Relaxed structures: amorphous Si50La21B19Ge10 oxide

A learned potential made each cell by melting and quenching, and DFT then relaxed it at 0 K.

A cell of the glass, with its volume free (B7Ge4La7O65Si18), relaxed in r2SCAN+rVV10:
101
Lattice="11.3116 0 0 0 11.3116 0 0 0 11.3116" pbc="T T T"
Si 9.826 3.609 0.118
O 2.609 5.418 0.053
O 8.923 11.13 0.367
O 2.211 10.027 0.45
B 8.955 1.188 0.592
O 6.793 8.894 0.754
O 4.042 7.98 0.918
Si 0.75 9.626 1.031
O 10.553 3.822 1.497
O 8.191 1.737 1.565
La 4.661 5.909 1.723
O 0.921 8.211 1.769
O 0.012 10.758 1.906
O 3.89 3.638 2.152
La 1.357 4.181 2.232
Si 7.338 9.272 2.257
O 5.783 1.769 2.548
O 6.867 5.498 2.533
O 8.751 8.618 2.539
O 7.221 10.869 2.54
O 2.587 6.203 2.724
Si 7.255 1.148 2.753
O 3.188 1.253 2.938
Si 1.348 7.164 2.95
O 4.211 10.427 2.902
Si 4.368 2.407 3.053
B 3.099 11.21 3.107
O 0.054 6.225 3.177
O 6.206 8.733 3.329
O 1.948 10.597 3.467
Si 0.323 10.89 3.527
O 0.096 1.125 3.969
Si 5.105 9.702 4.019
O 7.939 1.567 4.151
Ge 6.819 5.546 4.23
O 1.807 3.323 4.273
La 9.903 7.736 4.258
O 1.577 8.036 4.3
O 5.075 6.163 4.425
O 10.816 9.845 4.39
O 4.543 2.77 4.635
O 4.249 8.691 4.946
O 5.591 10.88 5.035
Ge 1.203 1.954 5.065
O 6.542 4.006 5.056
O 8.016 6.429 5.154
B 5.284 3.58 5.421
B 8.023 1.875 5.473
Si 4.57 7.206 5.54
O 2.128 0.619 5.84
O 8.977 2.758 5.928
Si 1.743 7.82 5.872
O 7.717 9.907 6.029
O 3.102 6.968 6.263
Si 6.555 11.047 6.325
O 7.177 1.247 6.382
O 0.307 2.527 6.446
O 0.433 7.2 6.534
B 8.993 9.929 6.539
O 4.825 3.968 6.681
O 5.654 7.374 6.722
O 1.877 9.288 6.653
O 9.59 11.159 6.694
O 9.541 8.753 6.934
Si 10.174 2.944 6.989
Si 1.995 10.905 7.06
O 4.194 1.771 7.42
O 10.239 4.481 7.518
La 7.876 6.861 7.515
B 4.506 3.042 7.631
O 5.898 10.678 7.761
O 0.596 11.157 7.905
Si 10.364 0.355 8.014
O 10.005 1.899 8.248
O 3.128 10.783 8.183
La 4.505 8.64 8.327
O 6.835 5.146 8.449
La 0.082 8.426 8.465
Ge 10.925 5.263 8.949
O 9.959 6.703 8.947
O 4.639 3.394 9.017
O 1.265 6.006 9.038
O 4.04 6.122 9.204
O 9.827 10.745 9.218
La 4.703 0.72 9.29
Ge 5.407 4.963 9.352
O 6.471 7.944 9.458
Si 2.581 6.258 10.037
O 2.538 7.975 10.063
O 10.846 4.157 10.255
O 8.726 8.806 10.355
O 4.385 9.902 10.355
Si 9.603 10.098 10.678
Si 7.353 8.046 10.807
O 6.027 4.949 11.033
O 11.084 9.482 11.023
O 9.689 1.989 11.097
O 8.326 4.234 11.206
B 7.428 5.24 11.196
Si 3.373 8.991 11.238
O 7.792 6.548 11.266

A cell of the glass, with its volume free (B6Ge3La8O63Si18), relaxed in r2SCAN+rVV10:
98
Lattice="11.0573 0 0 0 11.0573 0 0 0 11.0573" pbc="T T T"
O 4.858 8.506 0.017
O 6.761 5.731 0.14
O 8.984 1.085 0.323
O 0.142 5.594 0.314
O 4.139 4.051 0.735
O 0.206 9.545 0.722
O 5.427 10.682 0.693
Si 3.393 2.633 0.78
O 3.296 6.636 0.939
O 1.812 2.842 0.956
O 2.58 9.215 1.149
Si 3.815 8.133 1.239
O 8.878 4.856 1.302
O 8.359 7.472 1.349
Si 7.706 6.008 1.479
B 1.315 9.456 1.548
O 6.738 1.641 1.637
Si 10.466 5.052 1.636
Si 8.251 1.031 1.786
Si 5.449 0.691 1.91
O 4.075 1.637 1.889
B 1.011 2.729 2.114
O 8.181 10.555 2.246
O 0.033 3.709 2.283
La 9.514 8.817 2.629
O 4.55 8.021 2.67
La 4.587 5.272 2.784
O 6.782 5.835 2.768
O 1.167 1.672 2.919
O 9.047 1.927 2.877
O 10.406 6.157 2.94
O 0.941 9.552 2.859
O 5.345 0.096 3.39
O 2.55 3.892 3.496
B 1.93 9.326 3.865
O 5.226 3.404 4.137
La 3.053 1.523 4.156
O 2.821 10.24 4.174
La 5.733 9.088 4.328
Si 8.944 2.479 4.383
O 1.786 8.07 4.38
O 8.994 4.103 4.465
Ge 10.065 5.453 4.535
O 8.215 8.736 4.61
Si 2.091 4.612 4.835
O 3.09 5.915 4.853
O 7.483 2.076 4.997
O 0.552 4.985 5.158
O 10.14 1.86 5.28
Si 6.073 2.819 5.336
Si 2.691 7.365 5.534
O 9.339 6.577 5.673
Si 8.231 7.776 5.909
O 4.063 8.132 5.853
O 5.047 1.642 5.961
O 2.469 3.626 6.091
O 1.312 0.712 6.165
O 6.71 7.447 6.271
Si 10.893 1.365 6.623
O 6.332 3.854 6.586
B 2.028 10.658 6.625
O 6.029 10.312 6.675
O 1.77 6.968 6.787
O 3.405 10.796 6.783
Si 4.886 0.359 6.919
O 1.412 9.496 6.874
O 8.797 8.632 7.264
O 0.338 2.736 7.442
O 9.989 0.415 7.502
Si 1.864 3.322 7.58
La 5.17 8.308 7.951
O 2.911 2.203 8.09
Si 6.667 3.446 8.122
Ge 1.557 8.178 8.127
O 7.471 2.089 8.201
La 7.941 11.029 8.389
O 5.035 0.776 8.489
O 11.048 7.24 8.602
O 1.781 4.519 8.658
Ge 9.509 8.028 8.744
O 5.185 3.381 8.912
O 7.601 4.551 8.892
O 3.072 7.653 8.894
Si 4.211 2.063 9.02
O 5.679 6.317 8.972
La 10.496 4.735 9.401
O 8.447 6.815 9.417
O 1.232 9.487 9.372
Si 7.081 5.915 9.636
O 9.62 9.475 9.744
O 6.39 9.683 9.738
La 3.547 5.598 10.009
Si 0.048 10.077 10.23
O 11.022 0.621 10.267
O 10.25 2.844 10.396
O 3.693 1.805 10.486
B 10.103 1.565 10.712
B 5.615 9.653 10.856

A cell of the glass, with its volume free (B7Ge4La7O63Si17), relaxed in r2SCAN+rVV10:
98
Lattice="10.8793 0 0 0 10.8793 0 0 0 10.8793" pbc="T T T"
O 9.114 4.585 0.1
Si 8.899 7.675 0.193
Si 2.453 9.362 0.171
O 6.536 5.042 0.363
O 5.014 2.737 0.66
Ge 6.257 0.08 0.791
O 8.011 0.683 0.882
La 5.282 7.325 0.896
O 6.455 9.27 0.944
O 10.585 0.123 1.133
O 10.664 2.593 1.157
Si 9.088 10.388 1.187
Ge 9.984 4.137 1.577
O 8.374 7.219 1.689
O 2.196 9.301 1.783
O 0.381 5.171 2.11
La 6.306 3.591 2.236
O 5.72 0.893 2.309
Ge 0.246 1.232 2.43
O 1.867 1.918 2.52
O 4.766 5.425 2.471
O 8.866 9.618 2.634
O 8.757 3.71 2.741
O 4.874 8.253 2.94
O 10.534 7.686 3.013
Si 8.908 7.99 3.015
B 2.62 2.9 3.06
B 1.235 5.109 3.187
O 3.956 2.591 3.329
Si 2.261 9.858 3.288
O 2.172 4.146 3.418
Si 4.629 1.08 3.497
O 0.835 10.627 3.534
O 9.792 1.522 3.579
O 3.508 10.851 3.564
B 4.805 5.584 3.791
B 9.093 2.804 3.925
O 1.171 6.15 4.093
B 0.255 7.193 4.132
Si 4.182 7.983 4.315
O 7.735 2.454 4.378
O 5.951 4.974 4.403
O 2.629 8.629 4.354
O 8.339 7.742 4.463
O 3.952 6.353 4.564
O 9.924 3.588 4.789
O 5.486 1.214 4.86
La 9.776 10.1 5.051
Si 6.982 1.48 5.435
O 10.847 7.72 5.356
O 5.069 8.373 5.616
B 5.998 4.594 5.728
O 7.742 0.116 5.806
Si 10.502 3.586 6.308
O 4.794 4.287 6.298
O 7.162 4.594 6.431
O 0.619 10.47 6.402
O 0.196 5.063 6.584
O 0.488 2.243 6.655
La 8.966 6.547 6.699
La 1.801 6.972 6.673
O 6.804 2.211 6.904
Si 5.682 7.975 7.071
O 7.275 7.962 7.179
O 9.232 3.402 7.316
Si 0.301 0.765 7.408
O 5.014 6.552 7.597
O 2.951 8.632 7.595
Si 4.508 5.009 7.718
Si 7.643 3.466 7.774
O 2.893 4.962 7.94
B 3.841 9.552 7.947
O 9.669 0.629 8.036
O 5.223 9.242 8.013
O 10.606 7.684 8.135
O 3.578 0.001 8.161
La 7.221 0.204 8.384
O 7.832 4.921 8.693
O 1.182 0.928 8.786
O 5.259 4.164 8.876
O 7.752 2.464 9.116
Si 2.748 0.81 9.271
O 3.274 2.317 9.308
O 0.763 4.012 9.441
Si 2.019 4.962 9.393
O 1.639 6.541 9.361
Si 0.455 7.635 9.579
La 10.073 2.406 9.693
O 5.788 0.492 10.076
O 7.83 6.942 10.119
Ge 4.303 3.413 10.186
O 1.115 8.978 10.184
Si 7.763 5.28 10.261
O 3.164 4.743 10.544
O 2.735 0.065 10.707
O 3.657 8.398 10.678
O 10.35 7.068 10.754
O 8.994 9.278 10.866

A cell of the glass, with its volume free (B7Ge3La7O63Si18), relaxed in r2SCAN+rVV10:
98
Lattice="11.0621 0 0 0 11.0621 0 0 0 11.0621" pbc="T T T"
Ge 3.114 6.898 0.014
Ge 7.234 8.616 0.03
O 1.374 6.747 0.125
B 4.614 8.852 0.324
Si 0.979 3.017 0.685
La 1.537 10.903 0.694
O 4.046 5.677 0.811
O 5.725 8.216 0.806
O 3.38 8.537 0.82
O 9.027 5.694 0.868
O 6.777 4.703 1.096
O 10.378 8.358 1.085
Si 7.521 0.226 1.23
O 5.9 0.394 1.22
O 7.956 9.684 1.206
O 1.763 4.32 1.314
B 7.97 5.077 1.558
O 0.755 1.977 1.885
O 3.543 1.568 2.17
La 4.452 3.99 2.26
Si 4.929 0.824 2.486
O 8.082 0.94 2.596
Si 10.391 8.544 2.68
Si 1.554 4.888 2.84
O 8.319 4.917 2.879
O 0.83 9.156 2.925
O 2.087 6.418 2.982
O 5.877 2.145 3.142
O 11.032 4.74 3.159
O 9.933 7.106 3.333
O 4.75 10.627 3.422
Si 9.67 5.521 3.508
O 4.403 6.796 3.52
O 9.392 9.531 3.523
B 3.08 7.139 3.635
O 2.467 3.93 3.747
Si 7.325 1.728 3.807
O 10.549 0.519 4.144
La 1.464 1.711 4.226
O 2.723 8.202 4.411
B 9.696 10.632 4.379
O 8.297 2.813 4.523
O 7.034 7.42 4.467
Si 1.357 9.12 4.526
Si 5.547 6.921 4.751
O 6.811 0.704 4.944
O 1.985 10.55 4.913
O 5.596 5.29 5.076
O 9.361 5.257 5.109
O 0.166 8.514 5.385
Si 9.088 3.709 5.629
La 4.299 10.353 5.601
O 8.964 10.501 5.602
La 8.941 7.983 5.69
O 3.603 1.598 5.848
O 10.59 3.09 5.863
O 4.865 7.781 5.953
Si 7.527 11.029 6.2
O 5.924 3.122 6.529
Si 5.28 4.628 6.523
O 3.685 4.268 6.625
O 6.595 9.803 6.589
O 1.584 2.733 6.717
Si 3.223 2.729 6.917
B 0.359 3.25 6.97
O 8.407 3.79 7.063
O 7.69 1.051 7.374
Ge 7.167 2.685 7.705
O 5.801 5.597 7.714
O 8.562 8.458 7.898
O 0.035 3.844 8.148
La 5.568 8.071 8.101
O 4.144 10.241 8.109
O 3.562 2.49 8.49
B 8.45 9.467 8.769
O 9.305 10.507 8.976
O 9.447 2.132 9.148
O 6.641 3.008 9.269
Si 10.085 3.595 9.406
B 4.131 10.492 9.411
O 9.014 4.845 9.462
O 4.001 6.936 9.561
O 7.253 9.478 9.565
Si 9.43 0.723 10.002
O 10.219 7.151 9.951
O 3.56 0.481 10.135
Si 3.453 2.132 10.061
La 5.635 4.872 10.054
O 4.781 9.581 10.244
O 7.585 7.004 10.332
O 1.025 9.209 10.323
Si 9.024 6.173 10.385
O 1.929 2.267 10.633
O 10.744 0.563 10.867
O 10.819 3.617 10.851
Si 0.283 7.924 10.852
O 8.126 0.88 10.966
O 4.398 3.047 10.962

A cell of the glass, with its volume free (B6Ge4La8O63Si17), relaxed in r2SCAN+rVV10:
98
Lattice="11.0898 0 0 0 11.0898 0 0 0 11.0898" pbc="T T T"
O 2.422 0.424 0.104
O 0.348 6.761 0.486
O 5.613 4.144 0.568
O 4.907 10.229 0.885
La 0.392 0.11 1.126
O 9.192 1.097 1.128
Si 4.301 3.333 1.134
O 8.072 3.513 1.261
O 3.668 6.61 1.303
O 8.041 6.752 1.276
Ge 4.34 8.608 1.314
Ge 7.835 0.015 1.411
O 8.094 9.392 1.525
O 4.739 1.979 1.834
O 1.351 8.713 1.925
Si 0.594 7.247 1.988
O 5.82 7.981 2.108
Si 7.442 8.025 2.061
Ge 9.176 2.555 2.199
O 3.382 4.198 2.153
Si 3.085 5.701 2.617
O 10.793 2.827 2.663
O 1.516 6.1 2.675
O 6.959 0.641 2.794
O 10.297 7.466 2.78
O 3.557 8.91 2.877
B 2.096 9.136 3.112
O 1.999 10.622 3.238
O 10.138 10.804 3.164
La 4.382 0.666 3.563
O 7.813 7.825 3.642
B 7.152 1.643 3.808
O 8.351 2.356 3.767
O 3.882 6.102 3.923
Si 9.386 7.58 4.096
O 1.565 8.452 4.28
B 1.576 0.273 4.36
O 2.077 1.497 4.511
O 5.749 10.085 4.628
O 6.166 1.81 4.678
La 5.154 7.747 4.689
Si 10.235 10.417 4.691
O 9.383 6.152 4.824
O 9.778 8.873 5.024
La 10.912 2.732 5.116
O 0.653 10.812 5.235
B 2.088 8.615 5.523
O 1.412 4.455 5.585
O 9.432 0.427 5.653
O 3.346 9.057 5.709
Si 5.853 10.314 6.217
Si 9.296 5.763 6.42
O 9.536 4.185 6.599
B 1.803 4.74 6.729
O 1.414 8.317 6.722
O 5.694 8.783 6.816
O 7.373 10.556 6.804
O 4.817 0.241 6.902
Si 8.51 0.602 6.981
O 10.68 6.451 6.978
O 8.03 6.487 7.088
O 7.907 2.051 7.211
O 0.34 2.229 7.384
Si 0.189 7.766 7.611
O 4.021 6.965 7.846
O 2.256 5.02 7.886
O 10.135 8.919 7.87
La 5.672 2.313 7.97
La 3.609 9.177 8.138
O 4.764 4.35 8.23
La 7.525 8.387 8.289
O 1.028 10.838 8.346
O 9.25 0.251 8.395
Si 3.749 5.544 8.512
Si 1.033 1.413 8.588
O 2.622 1.735 8.818
La 9.542 3.197 8.902
Ge 10.547 10.287 8.977
O 0.745 7.398 9.1
O 5.584 9.773 9.329
O 10.768 4.945 9.684
O 0.103 1.659 9.898
O 7.146 2.72 9.851
O 4.743 1.002 10.021
O 9.343 7.126 10.026
O 3.41 5.761 10.122
Si 10.874 6.47 10.098
O 6.772 7.459 10.183
Si 3.198 1.515 10.35
O 7.831 5.032 10.357
O 10.468 9.903 10.625
Si 5.568 10.771 10.57
O 3.738 8.108 10.746
Si 7.969 6.588 10.752
O 7.058 0.159 10.955
O 3.334 3 10.955
B 3.567 6.749 10.998
Si 7.082 3.762 11.075

A cell of the glass, with its volume free (B7Ge3La7O63Si18), relaxed in r2SCAN+rVV10:
98
Lattice="11.107 0 0 0 11.107 0 0 0 11.107" pbc="T T T"
Si 4.83 8.803 0.308
O 5.05 1.222 0.526
O 6.069 7.85 0.658
O 6.685 3.559 0.835
O 1.926 10.569 0.812
O 0.694 1.671 0.933
O 10.502 3.912 0.852
O 3.824 5.611 0.988
B 9.28 4.451 1.091
Si 7.616 8.069 1.104
O 9.782 10.649 1.202
Ge 5.594 2.472 1.603
Si 0.585 3.154 1.597
O 1.877 4.062 1.635
O 4.211 9.393 1.684
O 7.7 9.603 1.665
Si 2.816 10.034 2.094
B 8.885 10.175 2.122
Si 3.324 4.628 2.175
O 4.242 3.288 2.269
O 7.97 7.036 2.263
O 8.836 4.617 2.35
O 6.601 1.786 2.85
O 1.79 9.125 2.934
La 0.162 0.013 3.041
O 3.073 0.266 3.026
Si 7.809 5.673 3.102
O 0.219 2.712 3.163
O 6.335 5.167 3.353
O 9.232 10.238 3.456
O 3.219 5.344 3.599
O 0.02 5.163 4.338
Si 6.295 1.812 4.443
Si 3.852 0.355 4.483
O 8.518 5.955 4.536
O 4.952 10.266 4.529
O 4.652 1.766 4.616
Si 0.218 3.553 4.564
La 2.041 7.339 4.565
B 6.31 10.222 4.893
O 7.092 9.179 5.022
O 6.879 0.439 5.131
Si 9.985 6.072 5.172
O 10.588 7.543 5.2
La 5.233 4.995 5.328
O 0.198 10.73 5.329
O 6.802 2.993 5.379
O 1.609 3.314 5.374
O 10.114 3.017 5.498
O 4.219 7.195 5.498
O 2.725 0.372 5.618
La 9.21 9.515 5.923
O 2.078 8.985 6.024
Si 1.568 10.474 6.196
O 9.798 5.335 6.629
Si 4.87 7.608 6.939
Si 1.758 3.664 6.969
Si 9.962 3.736 6.999
O 2.27 5.224 7.01
O 6.074 6.508 7.113
O 5.408 9.134 7.2
La 7.03 1.795 7.535
O 2.784 2.593 7.589
O 5.293 3.817 7.615
O 7.366 10.505 7.601
O 0.323 3.527 7.698
O 8.784 3.139 7.843
O 1.342 10.96 7.758
B 6.566 9.415 7.901
O 3.639 7.44 8.019
O 0.799 7.54 8.029
O 9.604 8.171 8.032
O 10.04 10.966 7.956
Ge 2.188 6.54 8.245
B 10.592 7.258 8.438
B 0.173 11.052 8.452
O 4.911 1.055 8.927
O 7.004 8.622 8.916
La 7.995 6.517 8.953
Ge 3.525 2.137 9.072
Si 5.286 4.341 9.116
O 10.246 6.2 9.167
O 6.838 4.033 9.603
O 5.069 5.828 9.745
O 2.391 5.797 9.826
La 8.82 10.063 9.85
O 0.239 0.038 9.89
O 7.205 0.739 10.04
O 4.181 3.482 9.97
O 2.442 1.403 10.16
Si 5.659 0.474 10.324
O 5.203 10.044 10.459
Si 3.736 6.253 10.627
O 3.702 7.864 10.758
Si 1.324 0.615 10.949
B 7.323 4.053 10.888
O 8.57 7.912 10.934
O 8.508 4.718 11.06
